Relaxed point defects in Ti3V2WP6O24 (R3)

Each is one defect in a periodic cell, named by the atoms that it adds and removes. Nearby atoms may have rearranged, and its site needn't be the most stable one. Unless it was free, the lattice is the bulk crystal's, which may come from another functional.

One O vacancy (O47P12Ti6V4W2, net moment 8 μB), relaxed in r2SCAN+U:
71
Lattice="4.3277 7.4958 0 4.3277 -7.4958 0 17.3107 9.9944 -13.8318" pbc="T T T"
O 20.805 10.888 -13.798
O 23.416 12.521 -13.806
O 20.686 14.009 -13.821
V 21.632 7.507 -13.388
O 18.183 8.49 -12.933
O 24.262 10.041 -12.893
O 18.21 11.499 -12.905
W 21.628 12.5 -12.764
O 22.522 8.737 -11.756
O 17.922 13.662 -11.755
O 20.153 7.652 -11.723
P 19.116 2.48 -11.628
P 18.615 7.864 -11.626
P 18.539 12.241 -11.636
O 18.243 3.725 -11.368
O 17.961 6.49 -11.365
O 20.048 12.366 -11.346
O 18.226 8.756 -10.435
O 15.697 9.901 -10.386
O 17.946 11.532 -10.405
Ti 13.003 7.511 -10.335
V 17.384 5.039 -9.837
O 16.444 1.429 -9.467
O 14.679 7.612 -9.466
Ti 17.301 10.083 -9.435
O 12.349 6.171 -9.259
O 16.705 3.59 -8.357
O 16.466 6.301 -8.368
P 16.029 2.214 -8.211
P 15.563 7.535 -8.208
O 14.646 12.746 -8.243
O 14.493 2.436 -8.122
O 16.467 8.801 -8.084
O 12.445 3.987 -7.93
P 11.847 5.468 -7.922
Ti 17.356 4.982 -6.982
O 14.717 7.49 -6.967
O 12.066 8.948 -6.967
V 12.994 2.492 -6.448
W 12.876 7.276 -6.061
O 9.521 3.435 -6.035
O 15.581 4.951 -6.033
O 9.529 6.487 -6.021
P 10.439 -2.596 -4.769
O 11.47 2.55 -4.819
P 9.918 2.701 -4.779
O 13.844 3.651 -4.842
O 9.288 8.604 -4.803
P 9.875 7.175 -4.727
O 9.521 -1.373 -4.56
O 9.274 1.305 -4.623
O 11.4 7.251 -4.521
O 9.498 3.522 -3.535
O 7.012 4.837 -3.527
O 9.328 6.396 -3.527
Ti 4.307 2.464 -3.415
V 8.652 -0.044 -3.002
Ti 8.64 4.916 -2.589
O 7.751 -3.653 -2.498
O 3.607 1.023 -2.465
O 5.929 2.571 -2.474
O 7.999 -1.426 -1.461
O 7.745 1.244 -1.464
O 5.877 7.636 -1.456
P 7.341 -2.802 -1.274
P 6.876 2.497 -1.258
O 5.798 -2.611 -1.231
O 3.648 -1.207 -1.211
P 3.072 0.235 -1.246
O 7.826 3.731 -1.199
Ti 8.667 -0.002 -0.053

One Ti vacancy (O48P12Ti5V4W2, net moment 6 μB), relaxed in r2SCAN+U:
71
Lattice="4.3277 7.4958 0 4.3277 -7.4958 0 17.3107 9.9944 -13.8318" pbc="T T T"
O 23.345 12.523 -13.817
O 20.779 13.994 -13.829
V 21.625 7.5 -13.305
O 18.327 8.329 -13.086
O 24.048 9.971 -13.081
O 18.218 11.677 -13.076
W 21.612 12.506 -12.802
P 19.077 2.481 -11.773
P 18.63 7.791 -11.763
P 18.551 12.234 -11.77
O 20.179 7.532 -11.653
O 22.402 8.77 -11.667
O 18.032 13.715 -11.674
O 18.181 3.759 -11.452
O 17.961 6.406 -11.404
O 20.109 12.365 -11.445
O 18.203 8.675 -10.535
O 15.695 9.937 -10.521
O 18.044 11.455 -10.511
Ti 13.002 7.507 -10.351
V 17.323 5.017 -9.857
Ti 17.315 10.001 -9.63
O 12.297 6.043 -9.357
O 14.621 7.616 -9.361
O 16.416 1.336 -9.337
O 16.687 3.56 -8.299
O 16.416 6.288 -8.305
O 14.565 12.67 -8.308
P 11.765 5.27 -8.162
P 15.557 7.561 -8.157
P 16 2.192 -8.149
O 14.473 2.387 -8.097
O 12.37 3.859 -8.077
O 16.493 8.79 -8.119
Ti 17.326 5.009 -6.943
O 12.163 5.999 -6.861
O 14.753 7.592 -6.863
O 12.043 8.959 -6.841
V 12.996 2.496 -6.487
O 9.5 3.462 -6
O 15.569 5.038 -5.998
O 9.599 6.481 -5.955
W 12.986 7.495 -5.854
O 11.47 2.576 -4.817
O 13.808 3.769 -4.82
O 9.353 8.638 -4.796
P 10.442 -2.518 -4.723
P 9.942 2.805 -4.719
P 9.93 7.203 -4.673
O 9.559 -1.24 -4.502
O 9.268 1.408 -4.492
O 11.467 7.325 -4.41
O 9.515 3.634 -3.503
O 7.032 4.926 -3.499
O 9.395 6.429 -3.463
Ti 4.317 2.488 -3.403
V 8.611 0.004 -2.586
O 7.595 -3.817 -2.45
O 3.801 0.995 -2.456
Ti 8.64 4.99 -2.495
O 5.859 2.815 -2.441
O 8.031 -1.549 -1.669
O 7.573 1.276 -1.656
O 5.941 7.737 -1.726
P 7.333 -2.831 -1.289
P 3.071 0.273 -1.294
P 6.839 2.541 -1.274
O 3.623 -1.177 -1.16
O 5.805 -2.608 -1.132
O 7.824 3.734 -1.143
O 3.424 0.98 -0.011

One W vacancy (O48P12Ti6V4W, net moment 4 μB), relaxed in r2SCAN+U:
71
Lattice="4.3277 7.4958 0 4.3277 -7.4958 0 17.3107 9.9944 -13.8318" pbc="T T T"
Ti 21.636 17.485 -13.829
O 20.732 10.8 -13.648
O 23.581 12.571 -13.646
O 20.606 14.141 -13.646
V 21.636 7.495 -13.46
O 18.083 8.532 -12.86
O 24.306 10.04 -12.876
O 18.183 11.387 -12.858
O 20.118 7.6 -11.797
O 22.489 8.74 -11.799
O 17.972 13.611 -11.792
P 19.108 2.468 -11.616
P 18.584 7.807 -11.605
P 18.559 12.179 -11.602
O 18.34 3.7 -11.21
O 17.907 6.519 -11.204
O 20.013 12.233 -11.2
Ti 21.63 7.476 -10.452
O 18.345 8.785 -10.429
O 15.759 9.677 -10.447
O 17.833 11.48 -10.426
V 17.313 4.983 -10.212
Ti 17.3 9.982 -9.483
O 16.427 1.323 -9.438
O 14.567 7.578 -9.429
O 16.573 13.55 -9.447
O 16.7 3.574 -8.48
O 14.494 12.663 -8.473
O 16.365 6.221 -8.44
P 16.034 2.208 -8.254
P 11.689 5.276 -8.244
P 15.52 7.489 -8.233
O 14.508 2.387 -8.076
O 12.28 3.846 -8.102
O 16.458 8.714 -8.086
Ti 17.302 4.986 -7.036
O 12.07 6 -6.965
O 12.187 9.03 -6.956
O 14.69 7.482 -6.942
V 12.976 2.503 -6.408
O 9.578 3.508 -6.072
O 15.544 4.965 -6.078
O 9.483 6.54 -6.062
W 12.961 7.515 -5.943
P 10.434 -2.552 -4.782
O 11.514 2.63 -4.796
P 9.987 2.844 -4.771
O 13.822 3.723 -4.797
P 9.858 7.237 -4.777
O 9.293 8.67 -4.8
O 9.544 -1.264 -4.609
O 9.308 1.448 -4.572
O 11.427 7.367 -4.612
O 9.565 3.675 -3.566
O 7.025 4.926 -3.567
O 9.394 6.479 -3.544
Ti 4.326 2.507 -3.242
V 8.664 0.019 -2.948
Ti 8.653 5.012 -2.563
O 7.818 -3.593 -2.369
O 3.53 1.082 -2.374
O 5.958 2.527 -2.371
O 8.022 -1.341 -1.393
O 7.809 1.229 -1.387
O 5.811 7.625 -1.385
O 5.805 -2.489 -1.259
O 3.587 -1.208 -1.255
O 7.915 3.723 -1.27
P 7.354 -2.752 -1.118
P 3.038 0.265 -1.118
P 6.917 2.51 -1.12
